Relaxed structures: Fdd2 PdF4(100) on P63/mmc WSe2(0001)

1 cell of PdF4(100) on 3 of WSe2(0001), with [011] along [1-100]; the film is strained by +4.9% and +2.3% in the plane and −3.6% along its normal. The learned potential PET-MAD placed the film on the substrate, for up to three pairs of terminations. DFT then relaxed up to 6 Å on each side of the interface, with the rest of the substrate held and the rest of the film rigid, and the same atoms of each slab alone.

The interface (40 F, 10 Pd, 24 Se and 12 W atoms), relaxed in r2SCAN+rVV10:
86
Lattice="0 5.7146 0 -4.949 -2.8573 0 0 0 61.44" pbc="T T F"
Se -4.942 0.946 6.954
Se -1.643 0.946 6.954
Se -3.293 3.803 6.954
W -4.945 -0.959 8.617
W -3.296 1.898 8.617
W -1.646 4.755 8.617
Se -4.945 0.945 10.278
Se -1.646 0.945 10.278
Se -3.295 3.802 10.278
Se -1.65 -0.952 13.594
Se -3.299 1.905 13.594
Se 0 1.905 13.594
W -3.299 -1.905 15.26
W -1.65 0.952 15.26
W 0 3.81 15.26
Se -1.65 -0.952 16.926
Se -3.299 1.905 16.926
Se 0 1.905 16.926
Se -3.299 -1.905 20.135
Se -1.65 0.952 20.135
Se 0 3.81 20.135
W -1.65 -0.952 21.802
W -3.299 1.905 21.802
W 0 1.905 21.802
Se -3.299 -1.905 23.468
Se -1.65 0.952 23.468
Se 0 3.81 23.468
Se -3.3 0.001 26.686
Se -0.001 0.004 26.684
Se -1.657 2.858 26.685
W -3.303 1.903 28.347
W -0.008 1.916 28.341
W -1.647 4.758 28.344
Se -3.298 -0.007 30.007
Se -0.004 0.011 29.989
Se -1.656 2.86 30.028
F -4.531 1.065 32.123
F -1.824 -0.359 32.358
F -4.398 -2.056 32.798
Pd -0.338 5.011 33.462
F -1.256 3.273 34.008
F -3.64 1.636 34.478
F -1.183 0.423 34.846
Pd -1.992 2.149 35.473
F -2.774 3.657 36.204
F -0.267 2.386 36.495
F -0.199 5.057 36.735
F -2.724 0.901 36.819
Pd -4.486 0.832 37.773
F -3.659 -0.71 38.784
F -1.07 3.621 38.81
F -1.072 0.769 38.916
F -3.657 2.147 38.94
Pd -4.495 -2.028 39.958
F -0.197 2.205 41.006
F -2.748 3.731 40.97
F -2.673 0.774 41.101
F -0.275 5.15 41.122
Pd -2.018 -0.604 42.145
F -3.544 -0.665 43.194
F -1.184 3.576 43.168
F -1.183 0.718 43.324
F -3.547 2.197 43.3
Pd -2.02 2.258 44.342
F -0.274 2.302 45.353
F -2.672 3.634 45.389
F -2.75 0.864 45.506
F -0.199 5.06 45.485
Pd -4.493 0.825 46.529
F -3.659 -0.71 47.552
F -1.07 3.621 47.578
F -1.072 0.769 47.684
F -3.657 2.147 47.707
Pd -4.495 -2.028 48.726
F -0.232 2.179 49.774
F -2.762 3.714 49.773
F -0.279 5.163 49.889
F -2.753 0.761 49.967
Pd -2.01 -0.623 50.941
F -1.106 3.569 51.885
F -3.495 -0.744 52.033
F -1.143 0.671 52.111
F -3.461 2.182 52.387
Pd -1.812 2.239 53.195
F -2.16 3.652 54.315
F -2.267 1.028 54.511

The strained slab of Fdd2 PdF4(100) alone (40 F and 10 Pd atoms), relaxed in r2SCAN+rVV10:
50
Lattice="0 5.7146 0 -4.949 -2.8573 0 0 0 35.84" pbc="T T F"
F -4.532 1.115 6.755
F -1.874 -0.424 7.151
F -4.456 -2.023 7.413
Pd -0.308 5.038 8.07
F -1.156 3.196 8.678
F -3.542 1.64 9.085
F -1.107 0.455 9.527
Pd -1.966 2.147 10.084
F -2.766 3.677 10.775
F -0.267 2.368 11.128
F -2.711 0.923 11.438
F -0.187 5.047 11.355
Pd -4.478 0.821 12.388
F -3.648 -0.732 13.398
F -1.059 3.599 13.425
F -1.062 0.746 13.53
F -3.647 2.124 13.554
Pd -4.484 -2.051 14.572
F -0.186 2.183 15.62
F -2.738 3.708 15.584
F -2.663 0.752 15.715
F -0.264 5.127 15.736
Pd -2.008 -0.627 16.759
F -3.533 -0.687 17.808
F -1.173 3.554 17.782
F -1.172 0.696 17.938
F -3.536 2.175 17.914
Pd -2.01 2.235 18.956
F -0.263 2.28 19.968
F -2.661 3.611 20.003
F -2.739 0.841 20.12
F -0.188 5.038 20.099
Pd -4.482 0.802 21.143
F -3.648 -0.732 22.166
F -1.059 3.599 22.192
F -1.062 0.746 22.298
F -3.647 2.124 22.322
Pd -4.484 -2.051 23.34
F -0.221 2.156 24.388
F -2.751 3.692 24.387
F -0.268 5.141 24.504
F -2.743 0.739 24.581
Pd -1.999 -0.646 25.555
F -1.096 3.547 26.499
F -3.484 -0.766 26.647
F -1.133 0.648 26.725
F -3.45 2.16 27.001
Pd -1.801 2.216 27.809
F -2.149 3.63 28.929
F -2.256 1.006 29.125
